Relaxed point defects in Bi2OS2 (P4/nmm)

Each is one defect in a periodic cell, named by the atoms that it adds and removes. Nearby atoms may have rearranged, and its site needn't be the most stable one. Unless it was free, the lattice is the bulk crystal's, which may come from another functional.

One interstitial Cu atom (Bi32CuO16S32, charge +1), relaxed in r2SCAN+rVV10:
81
Lattice="7.896 7.896 0 -7.896 7.896 0 0 0 13.9119" pbc="T T T"
O 2.95 4.918 0.009
O -4.945 4.953 0.009
O -4.954 8.884 0.005
O -0.989 8.884 0.008
Bi 0.863 0.989 1.095
Bi -2.954 4.923 1.226
Bi 0.962 4.939 1.235
Bi 4.942 4.948 1.226
Bi -2.951 8.883 1.228
Bi 4.895 8.883 1.231
Bi 0.962 12.829 1.235
Bi 0.975 8.884 1.259
S -1.001 2.964 2.577
S -0.975 6.915 2.606
S 2.962 6.906 2.595
S 6.895 6.908 2.577
S -0.975 10.853 2.606
S 2.963 10.862 2.594
S -4.911 6.89 2.747
S -4.912 10.877 2.747
Cu -5.649 8.883 3.495
Bi -0.916 2.959 5.085
Bi -0.926 6.922 5.117
Bi 3.01 6.935 5.101
Bi -0.926 10.846 5.116
Bi 3.011 10.833 5.101
Bi -0.916 14.811 5.084
Bi -4.808 6.791 5.323
Bi -4.809 10.978 5.324
S -6.88 8.883 5.411
S -2.916 4.902 5.53
S 1.007 4.945 5.497
S 1.003 8.884 5.491
S 4.967 8.884 5.464
S 1.006 12.824 5.497
S -2.915 12.867 5.53
S -2.932 8.884 5.556
S -0.955 2.955 8.424
S -0.96 6.91 8.442
S 2.985 6.908 8.436
S -0.96 10.859 8.441
S 2.985 10.86 8.436
S -0.955 14.812 8.424
S -4.897 6.903 8.474
S -4.897 10.866 8.473
Bi 0.986 0.989 8.819
Bi -2.944 4.921 8.812
Bi 0.985 4.944 8.802
Bi 4.951 4.95 8.813
Bi -2.937 8.885 8.82
Bi 0.994 8.884 8.808
Bi 4.935 8.885 8.783
Bi 0.985 12.823 8.803
S 0.968 0.988 11.31
S -2.963 4.939 11.324
S 0.977 4.94 11.314
S 4.933 4.932 11.324
S -2.951 8.884 11.332
S 0.987 8.884 11.321
S 4.922 8.884 11.296
S 0.977 12.828 11.313
Bi -1.038 2.994 12.594
Bi -0.996 6.92 12.643
Bi 6.859 6.877 12.595
Bi -0.996 10.847 12.644
Bi 2.957 2.96 12.656
Bi -4.94 6.911 12.656
Bi 2.933 6.902 12.652
Bi 2.933 10.865 12.652
O 6.845 8.884 13.838
O -2.976 2.978 13.893
O 0.957 2.967 13.872
O -1.001 4.939 13.903
O -2.968 6.917 13.906
O 0.976 6.904 13.909
O 4.92 6.893 13.894
O 2.952 8.884 13.903
O -2.968 10.85 13.906
O 0.976 10.864 13.909
O -1.001 12.828 13.903
O 0.957 14.799 13.872

One interstitial Cu atom (Bi32CuO16S32, charge +2, atomic moments summing to 0.8 μB), loosely relaxed in r2SCAN+rVV10:
81
Lattice="7.896 7.896 0 -7.896 7.896 0 0 0 13.9119" pbc="T T T"
O 2.95 4.914 0.012
O -4.946 4.957 0.012
O -4.955 8.884 0.008
O -0.988 8.884 0.01
Bi 0.85 0.987 1.065
Bi -2.953 4.914 1.218
Bi 0.957 4.948 1.233
Bi 4.943 4.958 1.218
Bi -2.938 8.884 1.209
Bi 4.886 8.884 1.235
Bi 0.957 12.819 1.233
Bi 0.979 8.884 1.267
S -1.01 2.96 2.57
S -0.975 6.909 2.606
S 2.963 6.906 2.591
S 6.887 6.912 2.571
S -0.975 10.859 2.606
S 2.963 10.862 2.59
S 2.963 2.997 2.797
S -4.933 6.875 2.797
Cu -5.64 8.884 3.419
Bi -0.928 2.968 5.075
Bi -0.907 6.919 5.113
Bi 2.999 6.939 5.097
Bi -0.908 10.848 5.112
Bi 2.999 10.829 5.096
Bi -0.928 14.8 5.076
S -6.87 8.884 5.33
Bi -4.796 6.783 5.401
Bi -4.796 10.985 5.401
S -2.918 4.904 5.54
S 1.005 4.94 5.491
S 1.001 8.884 5.495
S 4.966 8.884 5.466
S 1.005 12.827 5.492
S -2.917 12.864 5.54
S -2.94 8.884 5.562
S -0.946 2.948 8.419
S -0.96 6.91 8.439
S 2.994 6.908 8.429
S -0.959 10.859 8.441
S 2.994 10.86 8.43
S -0.946 14.82 8.417
S -4.89 6.897 8.486
S -4.89 10.872 8.488
Bi 0.986 0.986 8.816
Bi -2.946 4.921 8.822
Bi 0.989 4.951 8.803
Bi 4.949 4.956 8.822
Bi -2.932 8.882 8.837
Bi 1.004 8.882 8.807
Bi 4.923 8.882 8.792
Bi 0.989 12.821 8.803
S 0.968 0.988 11.295
S -2.96 4.94 11.328
S 0.977 4.939 11.312
S -2.944 8.884 11.342
S 0.987 8.884 11.321
S 4.922 8.884 11.298
S -2.96 12.827 11.328
S 0.977 12.828 11.312
Bi -1.041 2.998 12.585
Bi -0.993 6.921 12.64
Bi 2.93 6.905 12.647
Bi 6.855 6.873 12.585
Bi -0.993 10.846 12.64
Bi 2.93 10.863 12.648
Bi 2.961 2.966 12.653
Bi -4.935 6.906 12.653
O 6.846 8.884 13.831
O -2.976 2.98 13.89
O 0.956 2.964 13.865
O -1.002 4.937 13.906
O -2.969 6.917 13.908
O 0.975 6.903 13.908
O 4.92 6.891 13.89
O 2.948 8.884 13.903
O -2.969 10.851 13.909
O 0.975 10.864 13.908
O -1.002 12.831 13.905
O 0.956 14.803 13.865

One interstitial Cu atom (Bi64CuO32S64, charge +3), relaxed in r2SCAN+rVV10:
161
Lattice="-15.792 0 0 0 -15.792 0 -7.896 -7.896 13.9119" pbc="T T T"
O -8.903 -14.789 0.014
O -4.933 -14.8 -0.001
O -0.965 -14.789 0.013
Cu -12.832 -12.832 0.018
O -8.903 -10.876 0.016
O -4.934 -10.862 0
O -0.966 -10.876 0.016
O -14.785 -8.904 0.017
O -10.872 -8.905 0.016
O -14.798 -4.935 0
O -10.86 -4.936 0
O -14.786 -0.968 0.012
O -10.872 -0.967 0.013
O -12.832 -14.694 0.091
O -14.696 -12.831 0.099
O -10.968 -12.831 0.092
O -12.831 -10.967 0.1
Bi -6.909 -6.91 1.25
Bi -2.959 -6.91 1.249
Bi -6.909 -2.961 1.249
Bi -2.96 -2.961 1.249
Bi -14.858 -14.862 1.329
Bi -10.804 -14.862 1.33
Bi -6.892 -14.803 1.264
Bi -2.976 -14.803 1.263
Bi -6.892 -10.861 1.264
Bi -2.976 -10.859 1.264
Bi -14.859 -10.805 1.335
Bi -10.802 -10.806 1.334
Bi -14.802 -6.894 1.265
Bi -10.859 -6.894 1.264
Bi -14.801 -2.977 1.263
Bi -10.857 -2.978 1.263
S -16.78 -16.788 2.594
S -12.825 -16.8 2.604
S -8.875 -16.786 2.592
S -4.932 -16.772 2.576
S -16.792 -12.833 2.606
S -8.861 -12.837 2.604
S -4.931 -12.834 2.586
S -16.782 -8.878 2.591
S -12.829 -8.869 2.607
S -8.874 -8.881 2.595
S -4.931 -8.896 2.576
S -16.764 -4.937 2.576
S -12.827 -4.937 2.586
S -8.889 -4.936 2.575
S -4.933 -4.935 2.569
S -12.823 -12.839 2.72
Bi -16.768 -16.769 5.111
Bi -12.828 -16.775 5.116
Bi -8.888 -16.77 5.11
Bi -4.932 -16.755 5.094
Bi -16.772 -12.832 5.119
Bi -8.884 -12.831 5.116
Bi -4.932 -12.83 5.106
Bi -16.768 -8.89 5.108
Bi -12.828 -8.887 5.12
Bi -8.889 -8.891 5.111
Bi -4.932 -8.905 5.093
Bi -16.754 -4.934 5.094
Bi -12.828 -4.933 5.106
Bi -8.903 -4.933 5.093
Bi -4.931 -4.935 5.055
Bi -12.828 -12.83 5.203
S -18.753 -18.758 5.435
S -6.9 -18.759 5.448
S -18.752 -6.907 5.44
S -6.902 -6.906 5.434
S -14.799 -18.753 5.479
S -10.855 -18.752 5.478
S -18.749 -14.804 5.479
S -14.808 -14.813 5.497
S -10.845 -14.814 5.507
S -6.907 -14.804 5.478
S -18.748 -10.861 5.477
S -14.808 -10.852 5.505
S -10.846 -10.852 5.496
S -6.907 -10.86 5.479
S -14.799 -6.912 5.477
S -10.855 -6.911 5.478
S -16.761 -16.761 8.429
S -8.898 -16.761 8.417
S -4.934 -16.769 8.377
S -4.933 -12.83 8.441
S -16.762 -8.897 8.416
S -8.898 -8.898 8.431
S -4.933 -8.889 8.375
S -16.77 -4.933 8.376
S -12.83 -4.933 8.441
S -8.89 -4.933 8.376
S -12.829 -16.778 8.477
S -16.78 -12.827 8.477
S -12.829 -12.83 8.524
S -8.881 -12.83 8.478
S -12.832 -8.879 8.477
S -4.935 -4.931 8.514
Bi -18.676 -18.678 8.623
Bi -6.979 -18.681 8.634
Bi -18.679 -6.981 8.632
Bi -6.982 -6.984 8.619
Bi -14.791 -18.761 8.805
Bi -10.866 -18.761 8.801
Bi -18.758 -14.794 8.805
Bi -14.793 -14.796 8.823
Bi -10.863 -14.797 8.832
Bi -6.899 -14.794 8.802
Bi -18.76 -10.868 8.798
Bi -14.794 -10.866 8.83
Bi -10.864 -10.867 8.823
Bi -6.899 -10.869 8.803
Bi -14.792 -6.901 8.799
Bi -10.866 -6.902 8.804
Bi -20.729 -20.728 11.229
S -18.761 -18.758 11.176
S -6.904 -18.756 11.186
S -18.759 -6.902 11.183
S -6.903 -6.9 11.172
S -14.839 -18.785 11.323
S -10.823 -18.783 11.32
S -18.79 -14.836 11.322
S -14.819 -14.815 11.332
S -10.843 -14.818 11.339
S -6.877 -14.839 11.321
S -18.791 -10.82 11.318
S -14.818 -10.842 11.337
S -10.846 -10.842 11.332
S -6.875 -10.823 11.321
S -14.841 -6.87 11.318
S -10.826 -6.871 11.321
Bi -12.83 -20.727 12.648
Bi -20.725 -12.835 12.648
Bi -16.742 -20.729 12.672
Bi -8.919 -20.727 12.671
Bi -16.767 -16.77 12.687
Bi -12.83 -16.78 12.664
Bi -8.891 -16.768 12.686
Bi -20.725 -16.747 12.674
Bi -16.778 -12.833 12.664
Bi -12.829 -12.831 12.658
Bi -8.88 -12.832 12.664
Bi -20.723 -8.927 12.667
Bi -16.765 -8.894 12.684
Bi -12.828 -8.882 12.663
Bi -8.892 -8.895 12.684
O -14.81 -20.728 13.9
O -10.848 -20.727 13.9
O -14.813 -16.786 13.908
O -10.846 -16.785 13.908
O -20.726 -14.814 13.901
O -16.784 -14.815 13.908
O -12.83 -14.811 13.908
O -8.875 -14.814 13.908
O -14.809 -12.831 13.907
O -10.849 -12.831 13.908
O -20.725 -10.852 13.899
O -12.83 -10.851 13.907
O -16.784 -10.849 13.907
O -8.875 -10.848 13.907
O -14.812 -8.876 13.907
O -10.846 -8.877 13.906
